Relaxed structures from a DFT study of CH3C(C)CH3 adsorbed on W(110)

They can include metastable forms and reference structures, such as a clean host or a free molecule. Learned potentials proposed many of the starting structures, and made any amorphous part.

A slab (C4H6W64), relaxed in rev-vdW-DF2 with the first 32 atoms held:
74
Lattice="10.9878 0 0 -3.6626 10.3594 0 0 0 25" pbc="T T F"
W 0 0 6
W 2.747 0 6
W 5.494 0 6
W 8.241 0 6
W -0.916 2.59 6
W 1.831 2.59 6
W 4.578 2.59 6
W 7.325 2.59 6
W -1.831 5.18 6
W 0.916 5.18 6
W 3.663 5.18 6
W 6.41 5.18 6
W -2.747 7.769 6
W 0 7.769 6
W 2.747 7.769 6
W 5.494 7.769 6
W 0.916 1.295 8.243
W 3.663 1.295 8.243
W 6.41 1.295 8.243
W 9.156 1.295 8.243
W 0 3.885 8.243
W 2.747 3.885 8.243
W 5.494 3.885 8.243
W 8.241 3.885 8.243
W -0.916 6.475 8.243
W 1.831 6.475 8.243
W 4.578 6.475 8.243
W 7.325 6.475 8.243
W -1.831 9.064 8.243
W 0.916 9.064 8.243
W 3.663 9.064 8.243
W 6.41 9.064 8.243
W 2.745 0.008 10.49
W 5.486 0.008 10.499
W 8.242 0 10.485
W -0.908 2.587 10.49
W 1.841 2.595 10.494
W 4.597 2.606 10.466
W 7.328 2.587 10.489
W -1.826 5.176 10.489
W 0.916 5.182 10.484
W 3.662 5.184 10.49
W 6.411 5.181 10.493
W 8.232 7.749 10.462
W -0.01 7.774 10.498
W 2.741 7.775 10.489
W 5.491 7.769 10.488
W -3.65 10.352 10.496
W 5.491 3.869 12.645
W 7.334 6.474 12.637
W 6.412 9.066 12.64
W 0.902 1.314 12.726
W 3.673 1.303 12.697
W 6.407 1.298 12.66
W 9.173 1.291 12.656
W 0 3.89 12.658
W 2.734 3.893 12.651
W 8.243 3.876 12.66
W -0.912 6.469 12.66
W 1.827 6.474 12.654
W 4.582 6.47 12.653
W -1.823 9.043 12.712
W 0.969 9.035 12.685
W 3.667 9.073 12.652
C 2.323 0.376 14.034
H 0.828 9.36 14.951
C -1.352 9.711 15.009
H -3.473 9.881 15.479
C -0.059 9.222 15.621
H -0.107 8.166 15.92
C -2.541 9.511 15.929
H -2.67 8.452 16.196
H 0.195 9.825 16.515
H -2.372 10.072 16.869

A slab (C4H6W64), relaxed in rev-vdW-DF2 with the first 32 atoms held:
74
Lattice="10.9878 0 0 -3.6626 10.3594 0 0 0 25" pbc="T T F"
W 0 0 6
W 2.747 0 6
W 5.494 0 6
W 8.241 0 6
W -0.916 2.59 6
W 1.831 2.59 6
W 4.578 2.59 6
W 7.325 2.59 6
W -1.831 5.18 6
W 0.916 5.18 6
W 3.663 5.18 6
W 6.41 5.18 6
W -2.747 7.769 6
W 0 7.769 6
W 2.747 7.769 6
W 5.494 7.769 6
W 0.916 1.295 8.243
W 3.663 1.295 8.243
W 6.41 1.295 8.243
W 9.156 1.295 8.243
W 0 3.885 8.243
W 2.747 3.885 8.243
W 5.494 3.885 8.243
W 8.241 3.885 8.243
W -0.916 6.475 8.243
W 1.831 6.475 8.243
W 4.578 6.475 8.243
W 7.325 6.475 8.243
W -1.831 9.064 8.243
W 0.916 9.064 8.243
W 3.663 9.064 8.243
W 6.41 9.064 8.243
W 8.24 0.002 10.488
W 1.822 2.567 10.466
W 4.568 2.594 10.499
W 7.318 2.594 10.489
W 10.068 2.589 10.49
W 0.914 5.169 10.494
W 3.654 5.179 10.491
W 6.402 5.188 10.498
W 9.155 5.179 10.484
W -2.742 7.766 10.489
W 0.005 7.763 10.49
W 2.758 7.76 10.497
W 5.51 7.785 10.462
W -0.912 10.357 10.489
W 1.831 10.358 10.485
W 7.325 10.358 10.493
W 0.929 1.302 12.645
W 3.662 9.061 12.64
W 6.413 9.056 12.637
W 3.659 1.296 12.66
W 6.402 1.288 12.652
W 9.162 1.293 12.653
W 5.539 3.844 12.685
W -0.012 3.894 12.651
W 2.742 3.872 12.697
W 8.24 3.889 12.654
W -0.921 6.473 12.658
W 1.809 6.481 12.726
W 4.601 6.473 12.712
W 7.331 6.473 12.66
W 0.925 9.05 12.656
W -1.823 9.065 12.66
C 3.165 5.455 14.034
H 5.181 3.861 14.947
C 4.129 5.803 15.009
H 3.267 7.747 15.482
C 5.017 4.742 15.62
H 5.997 5.136 15.922
C 3.928 6.991 15.929
H 4.886 7.465 16.191
H 4.529 4.301 16.511
H 3.46 6.647 16.872

A slab (C4H6W64), relaxed in rev-vdW-DF2 with the first 32 atoms held:
74
Lattice="10.9878 0 0 -3.6626 10.3594 0 0 0 25" pbc="T T F"
W 0 0 6
W 2.747 0 6
W 5.494 0 6
W 8.241 0 6
W -0.916 2.59 6
W 1.831 2.59 6
W 4.578 2.59 6
W 7.325 2.59 6
W -1.831 5.18 6
W 0.916 5.18 6
W 3.663 5.18 6
W 6.41 5.18 6
W -2.747 7.769 6
W 0 7.769 6
W 2.747 7.769 6
W 5.494 7.769 6
W 0.916 1.295 8.243
W 3.663 1.295 8.243
W 6.41 1.295 8.243
W 9.156 1.295 8.243
W 0 3.885 8.243
W 2.747 3.885 8.243
W 5.494 3.885 8.243
W 8.241 3.885 8.243
W -0.916 6.475 8.243
W 1.831 6.475 8.243
W 4.578 6.475 8.243
W 7.325 6.475 8.243
W -1.831 9.064 8.243
W 0.916 9.064 8.243
W 3.663 9.064 8.243
W 6.41 9.064 8.243
W 2.746 0.003 10.492
W 5.495 -0.001 10.491
W 10.985 0 10.486
W 1.824 2.595 10.492
W 4.575 2.59 10.491
W 7.323 2.569 10.46
W 10.066 2.592 10.498
W 0.911 5.185 10.498
W 3.661 5.182 10.486
W 6.411 5.171 10.499
W 9.151 5.184 10.498
W -2.738 7.771 10.499
W 0.019 7.779 10.46
W 2.753 7.768 10.486
W 5.5 7.765 10.494
W 4.582 10.354 10.486
W 6.423 1.302 12.642
W 5.486 3.885 12.645
W 0.913 9.05 12.642
W -1.834 9.072 12.645
W 0.91 1.305 12.657
W 3.669 1.29 12.659
W 9.163 1.291 12.663
W 0.03 3.863 12.69
W 2.735 3.886 12.657
W 8.235 3.859 12.676
W -0.893 6.489 12.676
W 1.837 6.47 12.663
W 4.576 6.474 12.664
W 7.276 6.51 12.733
W 3.664 9.064 12.655
W 6.409 9.067 12.664
C 8.753 5.465 13.998
C 8.051 5.963 15.111
H 6.722 4.247 15.318
H -1.757 7.785 15.314
C 7.087 5.107 15.901
C -2.448 7.157 15.899
H 6.224 5.692 16.253
H 7.703 7.779 16.251
H 7.602 4.712 16.797
H -1.903 6.803 16.795

A slab (C4H6W64), relaxed in rev-vdW-DF2 with the first 32 atoms held:
74
Lattice="10.9878 0 0 -3.6626 10.3594 0 0 0 25" pbc="T T F"
W 0 0 6
W 2.747 0 6
W 5.494 0 6
W 8.241 0 6
W -0.916 2.59 6
W 1.831 2.59 6
W 4.578 2.59 6
W 7.325 2.59 6
W -1.831 5.18 6
W 0.916 5.18 6
W 3.663 5.18 6
W 6.41 5.18 6
W -2.747 7.769 6
W 0 7.769 6
W 2.747 7.769 6
W 5.494 7.769 6
W 0.916 1.295 8.243
W 3.663 1.295 8.243
W 6.41 1.295 8.243
W 9.156 1.295 8.243
W 0 3.885 8.243
W 2.747 3.885 8.243
W 5.494 3.885 8.243
W 8.241 3.885 8.243
W -0.916 6.475 8.243
W 1.831 6.475 8.243
W 4.578 6.475 8.243
W 7.325 6.475 8.243
W -1.831 9.064 8.243
W 0.916 9.064 8.243
W 3.663 9.064 8.243
W 6.41 9.064 8.243
W 0.003 0 10.486
W 2.744 0.005 10.486
W 5.493 0.001 10.491
W 1.825 2.594 10.494
W 4.572 2.591 10.486
W 7.306 2.581 10.459
W 10.063 2.589 10.499
W -1.826 5.176 10.498
W 0.914 5.188 10.499
W 3.664 5.177 10.486
W 6.414 5.175 10.498
W -2.741 7.767 10.498
W 0.002 7.791 10.459
W 2.75 7.77 10.491
W 5.501 7.764 10.492
W 4.579 10.356 10.491
W 6.412 1.31 12.642
W 9.159 1.288 12.645
W 1.839 6.474 12.645
W 0.903 9.057 12.642
W 0.915 1.293 12.664
W 3.661 1.296 12.655
W 0.048 3.851 12.734
W 2.748 3.886 12.664
W 5.488 3.889 12.663
W 8.218 3.87 12.676
W -0.909 6.501 12.676
W 4.59 6.473 12.657
W 7.295 6.496 12.691
W -1.837 9.069 12.663
W 3.656 9.069 12.659
W 6.415 9.054 12.657
C -1.431 4.897 13.998
C -0.733 4.404 15.115
H 9.077 2.581 15.319
H 0.591 6.123 15.319
C 9.765 3.211 15.904
C 0.228 5.264 15.904
H -0.385 2.591 16.259
H 1.092 4.682 16.258
H 9.219 3.567 16.798
H -0.29 5.659 16.798
